Relaxed structures: In0.6875Ga0.3125As0.625P0.375/In0.0625Al0.9375As on InP(001)

Each layer is strained to the substrate's lattice, and an alloy is one quasirandom cell.

A superlattice of the two layers (Al22As37Ga6In20P11), relaxed in r2SCAN:
96
Lattice="8.3226 0 0 0 8.3226 0 0 0 34.0667" pbc="T T T"
In 0.028 0.014 0.719
In 4.141 0.029 0.789
In 0.024 4.149 0.774
In 4.139 4.136 0.845
P 2.053 0.008 2.238
As 6.281 0.104 2.307
P 2.059 4.159 2.3
As 6.266 4.06 2.371
In 2.017 2.06 3.745
In 2.049 6.269 3.73
Ga 6.313 2.056 3.797
In 6.268 6.267 3.783
As 4.261 1.982 5.157
P 8.223 2.076 5.233
P 4.149 6.342 5.17
P 0.007 6.243 5.261
Ga 8.284 4.172 6.518
Ga 4.194 8.26 6.546
Ga 8.292 8.308 6.515
In 4.192 4.213 6.561
As 2.07 8.312 7.827
As 1.964 4.166 7.917
As 6.259 8.211 7.948
As 6.353 4.269 8.039
In 2.055 2.051 9.411
In 6.265 2.053 9.435
In 2.013 6.267 9.465
Ga 6.32 6.264 9.484
As 4.148 2.067 10.943
As 4.263 6.256 10.87
P 8.223 6.268 10.924
As 0.01 2.06 11.003
In 4.156 4.174 12.459
In 8.318 4.222 12.457
In -0.001 8.265 12.505
In 4.16 8.311 12.51
P 2.082 4.205 13.913
As 6.231 4.084 14.04
P 2.076 8.282 13.972
As 6.247 0.079 14.099
In 2.05 2.105 15.363
Ga 6.27 2.106 15.493
In 2.103 6.219 15.466
In 6.215 6.22 15.548
P 8.252 2.187 16.82
As 4.224 2.086 16.899
P 0.019 6.137 16.928
P 4.137 6.238 17.026
In 8.316 0.024 18.221
Al 8.313 4.144 18.211
Al 4.165 8.302 18.247
Al 4.163 4.181 18.261
As 2.067 4.142 19.595
As 6.249 4.162 19.609
As 2.17 0.014 19.681
As 6.149 -0.001 19.693
Al 2.094 2.094 21
Al 6.227 2.095 20.995
Al 2.086 6.225 20.974
Al 6.235 6.227 20.995
As 8.321 2.08 22.339
As 0.004 6.242 22.337
As 4.155 6.23 22.348
As 4.161 2.091 22.363
Al 0.002 0 23.701
Al 0.001 4.161 23.699
Al 4.16 4.164 23.7
Al 4.159 8.32 23.703
As 2.092 4.161 25.047
As 6.231 4.162 25.043
As 2.08 0.001 25.069
As 6.243 -0.001 25.064
Al 2.096 2.094 26.413
Al 6.228 2.094 26.409
Al 2.096 6.229 26.411
Al 6.229 6.229 26.407
As 0 2.175 27.722
As -0.001 6.148 27.715
As 4.163 2.079 27.798
As 4.164 6.245 27.794
Al 0 4.166 29.166
Al 4.165 4.164 29.157
In 0 8.319 29.181
Al 4.165 8.32 29.17
As 2.089 4.171 30.525
As 6.237 4.166 30.533
As 2.187 8.315 30.628
As 6.139 8.32 30.636
Al 2.104 2.106 31.906
Al 6.223 2.106 31.928
Al 2.112 6.218 31.941
Al 6.216 6.219 31.94
As 0.013 2.097 33.207
As 0 6.227 33.237
As 4.152 2.11 33.269
As 4.168 6.217 33.323
